Relaxed surfaces of ZnSiO3 (C2/c)

Miller indices refer to the conventional cell with roughly a = 9.6 Å, b = 9.0 Å, c = 5.0 Å, beta = 103.5°. A slab's termination, or an adsorbate's site, needn't be the most stable one. Unless it was free, the lattice is the bulk crystal's, which may come from another functional.

A (100) slab (36 O, 12 Si and 12 Zn atoms), relaxed in r2SCAN with the first 24 atoms held:
60
Lattice="5.2943 0 0 0 9.2045 0 0 0 27.5965" pbc="T T F"
Zn 4.951 1.004 11.522
Zn 2.304 2.153 11.522
Zn 4.951 7.051 11.522
Zn 2.304 8.201 11.522
O 3.312 0.796 12.643
O 0.755 2.399 12.621
O 3.403 6.806 12.621
O 0.665 8.409 12.643
O 4.293 4.359 12.841
O 1.645 4.846 12.841
Si 0.462 3.824 13.321
Si 3.109 5.381 13.321
Si 3.313 0.779 14.275
Si 0.666 8.426 14.275
O 4.777 0.244 14.756
O 2.13 8.961 14.756
O 3.02 2.203 14.975
O 0.463 3.806 14.954
O 3.111 5.398 14.954
O 0.373 7.001 14.975
Zn 1.471 2.449 16.074
Zn 4.118 3.599 16.074
Zn 1.471 5.606 16.074
Zn 4.118 6.756 16.074
Zn 2.278 3.515 7.78
Zn 4.925 5.69 7.78
O 1.1 2.212 8.097
O 4.087 3.917 8.141
O 1.439 5.288 8.141
O 3.747 6.993 8.097
O 2.737 0.174 8.256
O 0.09 9.03 8.256
Si 1.313 0.766 8.751
Si 3.96 8.438 8.751
Si 4.183 3.809 9.784
Si 1.536 5.395 9.784
O 0.316 4.396 10.282
O 2.963 4.808 10.282
O 1.303 0.784 10.403
O 3.861 2.38 10.421
O 1.213 6.825 10.421
O 3.95 8.421 10.403
O 5.215 2.203 17.151
O 2.441 3.833 17.187
O 5.088 5.372 17.187
O 2.568 7.001 17.151
O 3.468 0.265 17.369
O 0.821 8.94 17.369
Si 4.955 0.791 17.836
Si 2.308 8.414 17.836
Si 2.408 3.861 18.841
Si 5.056 5.344 18.841
O 3.907 4.291 19.311
O 1.26 4.914 19.311
O 4.901 0.698 19.482
O 2.026 2.459 19.512
O 4.673 6.745 19.512
O 2.254 8.506 19.482
Zn 3.072 1.055 19.854
Zn 0.425 8.149 19.854
